Relaxed structures: Co(0001) on HfN(110) (rock salt structure)

The metal film is strained to fit the substrate, and the learned potential PET-MAD placed it. DFT then relaxed the substrate's upper half and the film's two nearest planes, with the rest of the film rigid.

The substrate's slab alone (24 Hf and 24 N atoms), relaxed in r2SCAN+rVV10:
48
Lattice="6.3852 0 0 0 9.0301 0 0 0 26.9495" pbc="T T F"
Hf 3.191 0.004 5.5
Hf 6.384 0.004 5.5
Hf 3.191 4.519 5.5
Hf 6.384 4.519 5.5
N 3.191 2.262 5.567
N 6.384 2.262 5.567
N 3.191 6.777 5.567
N 6.384 6.777 5.567
N 1.595 0.005 7.036
N 4.788 0.005 7.036
Hf 1.595 2.262 6.962
Hf 4.787 2.262 6.962
N 1.595 4.52 7.036
N 4.788 4.52 7.036
Hf 1.595 6.777 6.962
Hf 4.787 6.777 6.962
Hf 0 0 8.647
Hf 3.193 0 8.647
N 0 2.257 8.647
N 3.193 2.257 8.647
Hf 0 4.515 8.647
Hf 3.193 4.515 8.647
N 0 6.772 8.647
N 3.193 6.772 8.647
N 1.597 0 10.253
N 4.789 0 10.253
Hf 1.597 2.258 10.285
Hf 4.789 2.258 10.285
N 1.597 4.515 10.253
N 4.789 4.515 10.253
Hf 1.597 6.773 10.285
Hf 4.789 6.773 10.285
N 0 2.256 11.879
N 3.193 2.256 11.879
N 0 6.771 11.879
N 3.193 6.771 11.879
Hf 0.001 4.513 11.953
Hf 3.193 4.513 11.953
Hf 0.001 9.028 11.953
Hf 3.193 9.028 11.953
N 1.597 0 13.352
N 4.79 0 13.352
Hf 1.597 2.255 13.405
Hf 4.79 2.255 13.405
N 1.597 4.515 13.352
N 4.79 4.515 13.352
Hf 1.597 6.77 13.405
Hf 4.79 6.77 13.405

The strained film alone (44 Co atoms), relaxed in r2SCAN+rVV10:
44
Lattice="6.3852 0 0 0 9.0301 0 0 0 26.9495" pbc="T T F"
Co 4.044 0.807 15.668
Co 6.366 1.628 15.668
Co 2.302 2.449 15.668
Co 4.624 3.27 15.668
Co 0.561 4.091 15.668
Co 2.883 4.912 15.668
Co 5.205 5.733 15.668
Co 1.141 6.554 15.668
Co 3.463 7.375 15.668
Co 5.785 8.196 15.668
Co 1.722 9.017 15.668
Co 0.306 0.244 17.595
Co 2.628 1.065 17.595
Co 4.95 1.886 17.595
Co 0.886 2.707 17.595
Co 3.208 3.528 17.595
Co 5.53 4.349 17.595
Co 1.467 5.17 17.595
Co 3.789 5.991 17.595
Co 6.111 6.812 17.595
Co 2.047 7.633 17.595
Co 4.369 8.454 17.595
Co 4.042 0.807 19.638
Co 6.364 1.628 19.638
Co 2.301 2.449 19.638
Co 4.622 3.27 19.638
Co 0.559 4.091 19.638
Co 2.881 4.912 19.638
Co 5.203 5.732 19.638
Co 1.14 6.553 19.638
Co 3.462 7.374 19.638
Co 5.784 8.195 19.638
Co 1.72 9.016 19.638
Co 0.366 0.26 21.641
Co 2.688 1.081 21.641
Co 5.01 1.901 21.641
Co 0.946 2.722 21.641
Co 3.268 3.543 21.641
Co 5.59 4.364 21.641
Co 1.527 5.185 21.641
Co 3.849 6.006 21.641
Co 6.17 6.827 21.641
Co 2.107 7.648 21.641
Co 4.429 8.469 21.641
